Relaxed structures: R3m GeTe(11-20) on Pa-3 MgTe2(100)

6 cells of GeTe(11-20) on 3 of MgTe2(100), with [1-100] along [010]; the film is strained by −1.7% and −2.6% in the plane and +1.0% along its normal. The learned potential PET-MAD placed the film on the substrate, for up to three pairs of terminations. DFT then relaxed up to 6 Å on each side of the interface, with the rest of the substrate held and the rest of the film rigid, and the same atoms of each slab alone.

The interface (66 Ge, 42 Mg and 150 Te atoms), relaxed in r2SCAN+rVV10:
258
Lattice="7.0431 0 0 0 21.1293 0 0 0 60.48" pbc="T T F"
Te 6.22 2.591 6.904
Te 4.353 6.107 6.907
Te 6.22 9.634 6.904
Te 4.353 13.15 6.907
Te 6.22 16.677 6.904
Te 4.353 20.193 6.907
Mg 3.66 3.488 7.98
Mg 6.907 7.017 7.984
Mg 3.66 10.531 7.98
Mg 6.907 14.06 7.984
Mg 3.66 17.574 7.98
Mg 6.907 21.103 7.984
Te 2.725 0.717 8.435
Te 0.804 4.244 8.433
Te 2.725 7.76 8.435
Te 0.804 11.287 8.433
Te 2.725 14.803 8.435
Te 0.804 18.33 8.433
Te 6.217 0.832 10.572
Te 4.345 4.352 10.568
Te 6.217 7.875 10.572
Te 4.345 11.395 10.568
Te 6.217 14.918 10.572
Te 4.345 18.438 10.568
Mg 3.476 0.029 11.255
Mg 0.043 3.551 11.253
Mg 3.476 7.072 11.255
Mg 0.043 10.594 11.253
Mg 3.476 14.116 11.255
Mg 0.043 17.637 11.253
Te 2.724 2.724 12.093
Te 0.797 6.246 12.093
Te 2.724 9.767 12.093
Te 0.797 13.289 12.093
Te 2.724 16.81 12.093
Te 0.797 20.332 12.093
Te 6.246 2.724 14.02
Te 4.319 6.246 14.02
Te 6.246 9.767 14.02
Te 4.319 13.289 14.02
Te 6.246 16.81 14.02
Te 4.319 20.332 14.02
Mg 0 0 14.817
Mg 3.522 3.522 14.817
Mg 0 7.043 14.817
Mg 3.522 10.565 14.817
Mg 0 14.086 14.817
Mg 3.522 17.608 14.817
Te 2.724 0.797 15.615
Te 0.797 4.319 15.615
Te 2.724 7.841 15.615
Te 0.797 11.362 15.615
Te 2.724 14.884 15.615
Te 0.797 18.405 15.615
Te 6.246 0.797 17.541
Te 4.319 4.319 17.541
Te 6.246 7.841 17.541
Te 4.319 11.362 17.541
Te 6.246 14.884 17.541
Te 4.319 18.405 17.541
Mg 3.522 0 18.339
Mg 0 3.522 18.339
Mg 3.522 7.043 18.339
Mg 0 10.565 18.339
Mg 3.522 14.086 18.339
Mg 0 17.608 18.339
Te 2.724 2.724 19.136
Te 0.797 6.246 19.136
Te 2.724 9.767 19.136
Te 0.797 13.289 19.136
Te 2.724 16.81 19.136
Te 0.797 20.332 19.136
Te 6.246 2.724 21.063
Te 4.319 6.246 21.063
Te 6.246 9.767 21.063
Te 4.319 13.289 21.063
Te 6.246 16.81 21.063
Te 4.319 20.332 21.063
Mg 0 0 21.86
Mg 3.522 3.522 21.86
Mg 0 7.043 21.86
Mg 3.522 10.565 21.86
Mg 0 14.086 21.86
Mg 3.522 17.608 21.86
Te 2.724 0.797 22.658
Te 0.797 4.319 22.658
Te 2.724 7.841 22.658
Te 0.797 11.362 22.658
Te 2.724 14.884 22.658
Te 0.797 18.405 22.658
Te 6.246 0.797 24.584
Te 4.319 4.319 24.584
Te 6.246 7.841 24.584
Te 4.319 11.362 24.584
Te 6.246 14.884 24.584
Te 4.319 18.405 24.584
Mg 7.015 17.588 25.349
Mg 3.552 0.004 25.354
Mg 7.03 3.525 25.397
Mg 3.55 7.035 25.437
Mg 3.542 14.054 25.415
Mg 6.917 10.501 25.619
Te 2.712 2.713 26.146
Te 2.693 16.797 26.107
Te 0.844 20.293 26.07
Te 0.801 6.249 26.197
Te 2.669 9.776 26.154
Te 0.796 13.277 26.169
Te 6.203 17.012 28.103
Te 4.394 20.444 28.094
Te 6.248 2.706 28.166
Te 4.21 13.35 28.242
Te 4.306 6.229 28.274
Te 6.437 9.853 28.425
Mg 6.934 14.353 28.649
Mg 3.413 17.877 28.621
Mg 0.205 0.04 28.665
Mg 3.755 10.392 28.693
Mg 3.472 3.521 28.784
Mg 7.024 7.119 28.848
Te 2.714 15.316 29.579
Te 2.783 0.907 29.655
Te 0.821 4.311 29.762
Te 0.779 18.562 29.769
Te 2.733 7.883 29.918
Te 0.763 12.477 30.491
Ge 1.678 14.442 32.094
Te 3.826 2.85 32.433
Te 6.16 6.347 32.441
Te 3.96 13.064 32.547
Ge 6.3 0.685 32.635
Ge 1.576 4.324 32.647
Te 1.498 9.627 32.609
Ge 6.451 11.365 32.587
Te 6.195 16.597 32.56
Te 1.462 20.226 32.637
Ge 4.037 18.224 32.699
Ge 3.927 7.84 32.753
Ge 2.674 0.755 34.44
Te 0.233 2.659 34.424
Ge 4.991 4.378 34.356
Ge 0.291 7.838 34.432
Ge 5.086 14.74 34.403
Ge 0.358 18.248 34.433
Ge 2.745 11.303 34.452
Te 5 20.272 34.522
Te 2.627 6.226 34.616
Te 0.336 13.148 34.572
Te 2.708 16.743 34.572
Te 4.99 9.656 34.73
Te 3.811 2.704 36.67
Ge 3.889 7.749 36.716
Ge 6.226 11.192 36.724
Ge 1.516 14.639 36.75
Ge 3.835 18.149 36.72
Te 1.47 20.288 36.699
Ge 6.204 0.601 36.808
Ge 1.534 4.188 36.822
Te 6.133 6.162 36.762
Te 1.44 9.655 36.795
Te 3.795 13.179 36.762
Te 6.157 16.706 36.755
Ge 2.623 0.589 38.794
Te 0.256 2.637 38.8
Ge 4.971 4.11 38.794
Te 2.604 6.159 38.8
Ge 0.276 7.632 38.794
Te 4.952 9.68 38.8
Ge 2.623 11.153 38.794
Te 0.256 13.202 38.8
Ge 4.971 14.675 38.794
Te 2.604 16.723 38.8
Ge 0.276 18.196 38.794
Te 4.952 20.245 38.8
Ge 6.145 0.589 40.903
Te 3.778 2.637 40.909
Ge 1.449 4.11 40.903
Te 6.125 6.159 40.909
Ge 3.797 7.632 40.903
Te 1.43 9.68 40.909
Ge 6.145 11.153 40.903
Te 3.778 13.202 40.909
Ge 1.449 14.675 40.903
Te 6.125 16.723 40.909
Ge 3.797 18.196 40.903
Te 1.43 20.245 40.909
Ge 2.623 0.589 43.013
Te 0.256 2.637 43.019
Ge 4.971 4.11 43.013
Te 2.604 6.159 43.019
Ge 0.276 7.632 43.013
Te 4.952 9.68 43.019
Ge 2.623 11.153 43.013
Te 0.256 13.202 43.019
Ge 4.971 14.675 43.013
Te 2.604 16.723 43.019
Ge 0.276 18.196 43.013
Te 4.952 20.245 43.019
Ge 6.145 0.589 45.122
Te 3.778 2.637 45.128
Ge 1.449 4.11 45.122
Te 6.125 6.159 45.128
Ge 3.797 7.632 45.122
Te 1.43 9.68 45.128
Ge 6.145 11.153 45.122
Te 3.778 13.202 45.128
Ge 1.449 14.675 45.122
Te 6.125 16.723 45.128
Ge 3.797 18.196 45.122
Te 1.43 20.245 45.128
Ge 2.623 0.589 47.232
Te 0.256 2.637 47.238
Ge 4.971 4.11 47.232
Te 2.604 6.159 47.238
Ge 0.276 7.632 47.232
Te 4.952 9.68 47.238
Ge 2.623 11.153 47.232
Te 0.256 13.202 47.238
Ge 4.971 14.675 47.232
Te 2.604 16.723 47.238
Ge 0.276 18.196 47.232
Te 4.952 20.245 47.238
Ge 6.23 0.608 49.21
Ge 1.535 4.13 49.21
Ge 3.882 7.651 49.21
Ge 6.23 11.173 49.21
Ge 1.535 14.694 49.21
Ge 3.882 18.216 49.21
Te 3.799 2.649 49.309
Te 6.147 6.17 49.309
Te 1.451 9.692 49.309
Te 3.799 13.213 49.309
Te 6.147 16.735 49.309
Te 1.451 20.256 49.309
Te 0.268 2.675 51.442
Te 2.615 6.196 51.442
Te 4.963 9.718 51.442
Te 0.268 13.239 51.442
Te 2.615 16.761 51.442
Te 4.963 20.282 51.442
Ge 2.653 0.773 51.684
Ge 5 4.294 51.684
Ge 0.305 7.816 51.684
Ge 2.653 11.337 51.684
Ge 5 14.859 51.684
Ge 0.305 18.38 51.684
Ge 6.294 0.743 53.277
Ge 1.599 4.264 53.277
Ge 3.946 7.786 53.277
Ge 6.294 11.307 53.277
Ge 1.599 14.829 53.277
Ge 3.946 18.351 53.277
Te 3.779 2.692 53.59
Te 6.127 6.214 53.59
Te 1.432 9.736 53.59
Te 3.779 13.257 53.59
Te 6.127 16.779 53.59
Te 1.432 20.3 53.59

The strained slab of R3m GeTe(11-20) alone (66 Ge and 66 Te atoms), relaxed in r2SCAN+rVV10:
132
Lattice="7.0431 0 0 0 21.1293 0 0 0 34.56" pbc="T T F"
Te 3.765 2.741 6.746
Te 6.112 6.263 6.747
Te 1.417 9.784 6.746
Te 3.764 13.307 6.746
Te 6.112 16.828 6.745
Te 1.417 20.349 6.746
Ge 6.297 0.781 7.009
Ge 1.602 4.303 7.01
Ge 3.949 7.825 7.009
Ge 6.297 11.346 7.009
Ge 1.601 14.868 7.009
Ge 3.949 18.39 7.009
Ge 2.639 0.82 8.628
Ge 4.988 4.341 8.629
Ge 0.292 7.864 8.629
Ge 2.639 11.385 8.628
Ge 4.987 14.907 8.628
Ge 0.292 18.428 8.628
Te 0.253 2.72 8.84
Te 2.601 6.242 8.84
Te 4.948 9.764 8.84
Te 0.253 13.286 8.84
Te 2.601 16.807 8.84
Te 4.948 20.329 8.84
Te 3.783 2.691 10.975
Te 6.13 6.213 10.975
Te 1.435 9.734 10.975
Te 3.783 13.256 10.974
Te 6.13 16.777 10.975
Te 1.435 20.298 10.975
Ge 6.219 0.632 11.091
Ge 1.524 4.154 11.091
Ge 3.871 7.676 11.091
Ge 6.219 11.197 11.091
Ge 1.523 14.719 11.091
Ge 3.871 18.24 11.091
Ge 2.602 0.623 13.055
Te 0.235 2.672 13.061
Ge 4.95 4.145 13.055
Te 2.583 6.193 13.061
Ge 0.255 7.666 13.055
Te 4.931 9.715 13.061
Ge 2.602 11.188 13.055
Te 0.235 13.236 13.061
Ge 4.95 14.709 13.055
Te 2.583 16.758 13.061
Ge 0.255 18.231 13.055
Te 4.931 20.279 13.061
Ge 6.124 0.623 15.165
Te 3.757 2.672 15.171
Ge 1.428 4.145 15.165
Te 6.104 6.193 15.171
Ge 3.776 7.666 15.165
Te 1.409 9.715 15.171
Ge 6.124 11.188 15.165
Te 3.757 13.236 15.171
Ge 1.428 14.709 15.165
Te 6.104 16.758 15.171
Ge 3.776 18.231 15.165
Te 1.409 20.279 15.171
Ge 2.602 0.623 17.274
Te 0.235 2.672 17.28
Ge 4.95 4.145 17.274
Te 2.583 6.193 17.28
Ge 0.255 7.666 17.274
Te 4.931 9.715 17.28
Ge 2.602 11.188 17.274
Te 0.235 13.236 17.28
Ge 4.95 14.709 17.274
Te 2.583 16.758 17.28
Ge 0.255 18.231 17.274
Te 4.931 20.279 17.28
Ge 6.124 0.623 19.384
Te 3.757 2.672 19.39
Ge 1.428 4.145 19.384
Te 6.104 6.193 19.39
Ge 3.776 7.666 19.384
Te 1.409 9.715 19.39
Ge 6.124 11.188 19.384
Te 3.757 13.236 19.39
Ge 1.428 14.709 19.384
Te 6.104 16.758 19.39
Ge 3.776 18.231 19.384
Te 1.409 20.279 19.39
Ge 2.602 0.623 21.493
Te 0.235 2.672 21.499
Ge 4.95 4.145 21.493
Te 2.583 6.193 21.499
Ge 0.255 7.666 21.493
Te 4.931 9.715 21.499
Ge 2.602 11.188 21.493
Te 0.235 13.236 21.499
Ge 4.95 14.709 21.493
Te 2.583 16.758 21.499
Ge 0.255 18.231 21.493
Te 4.931 20.279 21.499
Ge 6.209 0.642 23.472
Ge 1.514 4.164 23.472
Ge 3.861 7.686 23.472
Ge 6.209 11.207 23.472
Ge 1.514 14.729 23.472
Ge 3.861 18.25 23.472
Te 3.778 2.683 23.57
Te 6.126 6.205 23.57
Te 1.43 9.726 23.57
Te 3.778 13.248 23.57
Te 6.126 16.77 23.57
Te 1.43 20.291 23.57
Te 0.247 2.709 25.704
Te 2.595 6.231 25.704
Te 4.942 9.752 25.704
Te 0.247 13.274 25.704
Te 2.595 16.795 25.704
Te 4.942 20.317 25.704
Ge 2.632 0.807 25.945
Ge 4.979 4.329 25.945
Ge 0.284 7.85 25.945
Ge 2.632 11.372 25.945
Ge 4.979 14.893 25.945
Ge 0.284 18.415 25.945
Ge 6.273 0.777 27.539
Ge 1.578 4.299 27.539
Ge 3.925 7.82 27.539
Ge 6.273 11.342 27.539
Ge 1.578 14.863 27.539
Ge 3.925 18.385 27.539
Te 3.758 2.727 27.851
Te 6.106 6.249 27.851
Te 1.411 9.77 27.851
Te 3.758 13.292 27.851
Te 6.106 16.813 27.851
Te 1.411 20.335 27.851
